Relaxed structures from a DFT study of BHN(C(CH3)(NCH3))(CH3) adsorbed on Ni(111)

They can include metastable forms and reference structures, such as a clean host or a free molecule. Learned potentials proposed many of the starting structures, and made any amorphous part.

A slab (BC4H10N2Ni64, net moment 37.9 μB), relaxed in rev-vdW-DF2 with the first 32 atoms held:
81
Lattice="9.8909 0 0 -4.9455 8.5658 0 0 0 25" pbc="T T F"
Ni 0 0 6
Ni 2.473 0 6
Ni 4.946 0 6
Ni 7.418 0 6
Ni -1.236 2.141 6
Ni 1.236 2.141 6
Ni 3.709 2.141 6
Ni 6.182 2.141 6
Ni -2.473 4.283 6
Ni 0 4.283 6
Ni 2.473 4.283 6
Ni 4.946 4.283 6
Ni -3.709 6.424 6
Ni -1.236 6.424 6
Ni 1.236 6.424 6
Ni 3.709 6.424 6
Ni 0 1.428 8.019
Ni 2.473 1.428 8.019
Ni 4.946 1.428 8.019
Ni 7.418 1.428 8.019
Ni -1.236 3.569 8.019
Ni 1.236 3.569 8.019
Ni 3.709 3.569 8.019
Ni 6.182 3.569 8.019
Ni -2.473 5.71 8.019
Ni 0 5.71 8.019
Ni 2.473 5.71 8.019
Ni 4.946 5.71 8.019
Ni -3.709 7.852 8.019
Ni -1.236 7.852 8.019
Ni 1.236 7.852 8.019
Ni 3.709 7.852 8.019
Ni 1.252 0.714 10.019
Ni 3.721 0.714 10.046
Ni 6.176 0.705 10.046
Ni 8.663 0.71 10.018
Ni 7.423 2.848 10.018
Ni 0.006 2.86 10.026
Ni 4.946 2.853 10.028
Ni -1.23 4.994 10.025
Ni 1.23 4.999 10.038
Ni 3.692 4.989 10.045
Ni 6.181 4.997 10.022
Ni -2.444 7.127 10.048
Ni 2.471 7.137 10.033
Ni 4.957 7.138 10.009
Ni 2.473 2.876 10.053
Ni 0.018 7.135 10.061
Ni 0.018 0.003 12.022
Ni 2.456 0.002 12.022
Ni 7.466 0.033 12.016
Ni 1.23 2.115 12.011
Ni 8.648 2.127 12.016
Ni 3.694 2.173 12.027
Ni 6.185 2.161 12.026
Ni 4.942 4.282 12.025
Ni 7.374 4.252 12.002
Ni 6.183 6.419 12.019
Ni 3.789 6.453 11.986
Ni 4.943 0.066 12.119
Ni -0.069 4.23 12.091
Ni 2.432 4.272 12.15
Ni -1.264 6.362 12.085
Ni 1.351 6.462 12.129
B 0.013 7.211 13.418
N 1.644 5.247 13.61
C 0.282 4.841 13.92
H -0.063 8.409 13.856
N -0.52 6.048 14.123
H 3.418 6.048 14.427
H 0.798 2.933 14.737
C 2.475 5.604 14.778
H -0.907 3.362 14.969
C 0.116 3.762 14.968
H -2.302 5.29 14.98
C -1.571 6.096 15.144
H -2.093 7.056 15.053
H 2.709 4.707 15.374
H 1.949 6.342 15.412
H 0.348 4.14 15.982
H -1.139 6.002 16.154

A slab (BC4H10N2Ni64, net moment 38.4 μB), relaxed in rev-vdW-DF2 with the first 32 atoms held:
81
Lattice="9.8909 0 0 -4.9455 8.5658 0 0 0 25" pbc="T T F"
Ni 0 0 6
Ni 2.473 0 6
Ni 4.946 0 6
Ni 7.418 0 6
Ni -1.236 2.141 6
Ni 1.236 2.141 6
Ni 3.709 2.141 6
Ni 6.182 2.141 6
Ni -2.473 4.283 6
Ni 0 4.283 6
Ni 2.473 4.283 6
Ni 4.946 4.283 6
Ni -3.709 6.424 6
Ni -1.236 6.424 6
Ni 1.236 6.424 6
Ni 3.709 6.424 6
Ni 0 1.428 8.019
Ni 2.473 1.428 8.019
Ni 4.946 1.428 8.019
Ni 7.418 1.428 8.019
Ni -1.236 3.569 8.019
Ni 1.236 3.569 8.019
Ni 3.709 3.569 8.019
Ni 6.182 3.569 8.019
Ni -2.473 5.71 8.019
Ni 0 5.71 8.019
Ni 2.473 5.71 8.019
Ni 4.946 5.71 8.019
Ni -3.709 7.852 8.019
Ni -1.236 7.852 8.019
Ni 1.236 7.852 8.019
Ni 3.709 7.852 8.019
Ni 1.238 0.705 10.03
Ni 3.72 0.714 10.009
Ni 6.188 0.707 10.031
Ni 8.67 0.704 10.05
Ni 2.476 2.848 10.025
Ni 0.001 2.853 10.024
Ni 4.952 2.853 10.029
Ni 7.427 2.854 10.03
Ni 1.239 4.997 10.02
Ni 3.717 4.999 10.027
Ni 6.186 4.991 10.015
Ni 2.476 7.139 10.027
Ni 4.955 7.138 10.03
Ni -1.238 5.018 10.068
Ni -2.457 7.127 10.055
Ni -0.022 7.127 10.073
Ni 2.492 0.023 12.014
Ni 4.947 0.014 12.024
Ni 7.402 0.002 12.027
Ni 3.713 2.144 12.022
Ni 6.179 2.142 12.033
Ni 1.244 2.167 12.021
Ni 8.646 2.153 12.026
Ni 0.008 4.275 12
Ni 2.481 4.278 12.018
Ni 4.947 4.282 12.024
Ni 7.402 4.272 12.022
Ni 1.244 6.425 12.006
Ni 3.689 6.403 12.024
Ni 6.181 6.406 12.044
Ni 9.877 0.008 12.111
Ni -1.263 6.433 12.328
B -3.667 7.83 13.428
H 4.977 8.383 13.654
H 0.444 5.148 14.059
N -1.27 6.352 14.282
N -3.069 7.801 14.764
C -0.254 5.457 14.854
C -2.046 6.964 15.148
H 0.903 1.035 15.189
H -0.71 4.541 15.269
H 0.344 5.957 15.634
C 1.362 0.207 15.743
H 2.178 0.621 16.351
H -4.348 8.33 16.402
C -1.864 6.745 16.631
H -1.691 5.681 16.836
H -0.991 7.297 17.014
H -2.744 7.059 17.199

A slab (BC4H10N2Ni64, net moment 38.3 μB), relaxed in rev-vdW-DF2 with the first 32 atoms held:
81
Lattice="9.8909 0 0 -4.9455 8.5658 0 0 0 25" pbc="T T F"
Ni 0 0 6
Ni 2.473 0 6
Ni 4.946 0 6
Ni 7.418 0 6
Ni -1.236 2.141 6
Ni 1.236 2.141 6
Ni 3.709 2.141 6
Ni 6.182 2.141 6
Ni -2.473 4.283 6
Ni 0 4.283 6
Ni 2.473 4.283 6
Ni 4.946 4.283 6
Ni -3.709 6.424 6
Ni -1.236 6.424 6
Ni 1.236 6.424 6
Ni 3.709 6.424 6
Ni 0 1.428 8.019
Ni 2.473 1.428 8.019
Ni 4.946 1.428 8.019
Ni 7.418 1.428 8.019
Ni -1.236 3.569 8.019
Ni 1.236 3.569 8.019
Ni 3.709 3.569 8.019
Ni 6.182 3.569 8.019
Ni -2.473 5.71 8.019
Ni 0 5.71 8.019
Ni 2.473 5.71 8.019
Ni 4.946 5.71 8.019
Ni -3.709 7.852 8.019
Ni -1.236 7.852 8.019
Ni 1.236 7.852 8.019
Ni 3.709 7.852 8.019
Ni 1.236 0.713 10.027
Ni 3.721 0.715 10.028
Ni 7.421 2.85 10.016
Ni 0.009 2.856 10.012
Ni 2.483 2.853 10.027
Ni 4.957 2.852 10.027
Ni 1.242 4.999 10.02
Ni 3.717 4.998 10.025
Ni 6.193 4.988 10.042
Ni -2.467 7.135 10.03
Ni 0.002 7.136 10.025
Ni 4.954 7.133 10.025
Ni 6.207 0.7 10.066
Ni 8.642 0.694 10.052
Ni -1.243 4.985 10.052
Ni 2.479 7.157 10.062
Ni 2.478 0.001 12.031
Ni -1.181 2.134 11.99
Ni 1.255 2.139 12.024
Ni 3.712 2.141 12.03
Ni 0.038 4.285 12.021
Ni 2.48 4.282 12.02
Ni 4.92 4.286 12.022
Ni -3.704 6.435 12.027
Ni -1.229 6.431 12.027
Ni 1.234 6.418 12.001
Ni 3.728 6.422 12.009
Ni -4.92 8.558 12.021
Ni -0.018 8.563 12.022
Ni 6.166 2.125 12.059
Ni -2.465 4.288 12.113
Ni 7.414 0.033 12.301
B 7.462 2.784 13.415
H 7.176 4.115 13.646
H 1.414 6.762 14.177
N 7.43 0 14.251
N 7.899 2.258 14.717
H 3.053 6.589 14.842
C 2.168 7.249 14.821
C 7.834 0.934 15.085
H -1.444 4.217 15.204
C -1.349 3.214 15.634
H -0.273 2.999 15.738
H 1.728 7.322 15.828
C 8.268 0.603 16.491
H -1.824 3.209 16.625
H 3.499 8.098 16.613
H 9.205 1.121 16.728
H 7.519 0.921 17.234

A slab (BC4H10N2Ni64, net moment 38.3 μB), relaxed in rev-vdW-DF2 with the first 32 atoms held:
81
Lattice="9.8909 0 0 -4.9455 8.5658 0 0 0 25" pbc="T T F"
Ni 0 0 6
Ni 2.473 0 6
Ni 4.946 0 6
Ni 7.418 0 6
Ni -1.236 2.141 6
Ni 1.236 2.141 6
Ni 3.709 2.141 6
Ni 6.182 2.141 6
Ni -2.473 4.283 6
Ni 0 4.283 6
Ni 2.473 4.283 6
Ni 4.946 4.283 6
Ni -3.709 6.424 6
Ni -1.236 6.424 6
Ni 1.236 6.424 6
Ni 3.709 6.424 6
Ni 0 1.428 8.019
Ni 2.473 1.428 8.019
Ni 4.946 1.428 8.019
Ni 7.418 1.428 8.019
Ni -1.236 3.569 8.019
Ni 1.236 3.569 8.019
Ni 3.709 3.569 8.019
Ni 6.182 3.569 8.019
Ni -2.473 5.71 8.019
Ni 0 5.71 8.019
Ni 2.473 5.71 8.019
Ni 4.946 5.71 8.019
Ni -3.709 7.852 8.019
Ni -1.236 7.852 8.019
Ni 1.236 7.852 8.019
Ni 3.709 7.852 8.019
Ni 1.25 0.714 10.029
Ni 8.654 0.713 10.029
Ni 0.008 2.852 10.027
Ni 2.483 2.853 10.024
Ni 4.949 2.85 10.016
Ni 7.424 2.854 10.017
Ni -1.231 4.998 10.02
Ni 1.244 4.998 10.023
Ni 3.72 4.989 10.042
Ni 6.177 4.987 10.049
Ni -2.47 7.136 10.025
Ni 2.481 7.135 10.025
Ni 4.951 7.136 10.03
Ni 3.735 0.698 10.066
Ni 6.168 0.694 10.058
Ni 0.006 7.158 10.061
Ni 0.007 0.003 12.031
Ni -1.22 2.14 12.026
Ni 1.239 2.141 12.029
Ni 3.689 2.13 12.044
Ni 6.229 2.134 12.006
Ni -2.435 4.285 12.02
Ni 0.007 4.282 12.018
Ni 2.448 4.285 12.021
Ni -3.701 6.434 12.028
Ni -1.24 6.419 11.999
Ni 1.256 6.421 12.005
Ni 3.714 6.437 12.026
Ni -2.486 8.563 12.026
Ni 2.496 8.56 12.026
Ni 4.954 4.295 12.104
Ni 4.946 0.034 12.32
B 4.957 2.808 13.412
H 4.777 4.17 13.641
H -0.23 6.481 14.062
N 4.913 0.001 14.275
N 5.268 2.285 14.743
C -0.284 7.24 14.858
C 5.072 0.981 15.136
H 6.342 4.037 15.124
H -1.291 7.18 15.306
H 0.472 6.972 15.615
C 5.88 3.225 15.698
H 6.672 2.732 16.279
H 5.136 3.663 16.383
C 5.02 0.716 16.621
H 4.186 0.042 16.854
H 5.942 0.225 16.973
H 4.88 1.636 17.195

A slab (BC4H10N2Ni64, net moment 37.9 μB), relaxed in rev-vdW-DF2 with the first 32 atoms held:
81
Lattice="9.8909 0 0 -4.9455 8.5658 0 0 0 25" pbc="T T F"
Ni 0 0 6
Ni 2.473 0 6
Ni 4.946 0 6
Ni 7.418 0 6
Ni -1.236 2.141 6
Ni 1.236 2.141 6
Ni 3.709 2.141 6
Ni 6.182 2.141 6
Ni -2.473 4.283 6
Ni 0 4.283 6
Ni 2.473 4.283 6
Ni 4.946 4.283 6
Ni -3.709 6.424 6
Ni -1.236 6.424 6
Ni 1.236 6.424 6
Ni 3.709 6.424 6
Ni 0 1.428 8.019
Ni 2.473 1.428 8.019
Ni 4.946 1.428 8.019
Ni 7.418 1.428 8.019
Ni -1.236 3.569 8.019
Ni 1.236 3.569 8.019
Ni 3.709 3.569 8.019
Ni 6.182 3.569 8.019
Ni -2.473 5.71 8.019
Ni 0 5.71 8.019
Ni 2.473 5.71 8.019
Ni 4.946 5.71 8.019
Ni -3.709 7.852 8.019
Ni -1.236 7.852 8.019
Ni 1.236 7.852 8.019
Ni 3.709 7.852 8.019
Ni 1.252 0.727 10.041
Ni 3.707 0.71 10.038
Ni 6.19 0.713 10.025
Ni 7.428 2.84 10.049
Ni 2.479 2.851 10.03
Ni -1.24 4.987 10.02
Ni 1.234 4.993 10.018
Ni 3.72 4.998 10.011
Ni 6.181 4.984 10.013
Ni -2.472 7.14 10.024
Ni 0 7.136 10.022
Ni 2.481 7.14 10.027
Ni 4.957 7.154 10.036
Ni 8.675 0.716 10.055
Ni 0.012 2.844 10.073
Ni 4.925 2.834 10.06
Ni 6.148 2.135 12.028
Ni -0.015 4.349 12.021
Ni 4.944 4.283 12.017
Ni 7.401 4.293 12.021
Ni 2.489 4.362 11.982
Ni -1.228 6.413 12.018
Ni 1.244 6.438 12.027
Ni 3.721 6.425 12.016
Ni 6.194 6.377 12.002
Ni 0.028 8.547 12.012
Ni 2.467 8.548 12.021
Ni 3.693 2.114 12.14
Ni 8.594 2.172 12.13
Ni 1.236 2.273 12.142
Ni -4.893 8.519 12.085
Ni -2.441 8.483 12.093
B -0.058 1.47 13.433
N 2.46 1.888 13.601
C 2.131 0.508 13.921
H 8.746 1.979 13.868
N 0.684 0.419 14.124
H 2.679 3.821 14.428
H 4.039 -0.001 14.743
C 2.597 2.78 14.773
H 5.385 7.058 14.965
H -2.135 7.308 14.982
C -1.967 8.394 14.975
H 3.969 8.133 15.06
C 5.063 8.096 15.142
H 3.503 2.528 15.349
H 1.709 2.691 15.425
H 2.768 0.224 15.987
H -4.52 8.409 16.152
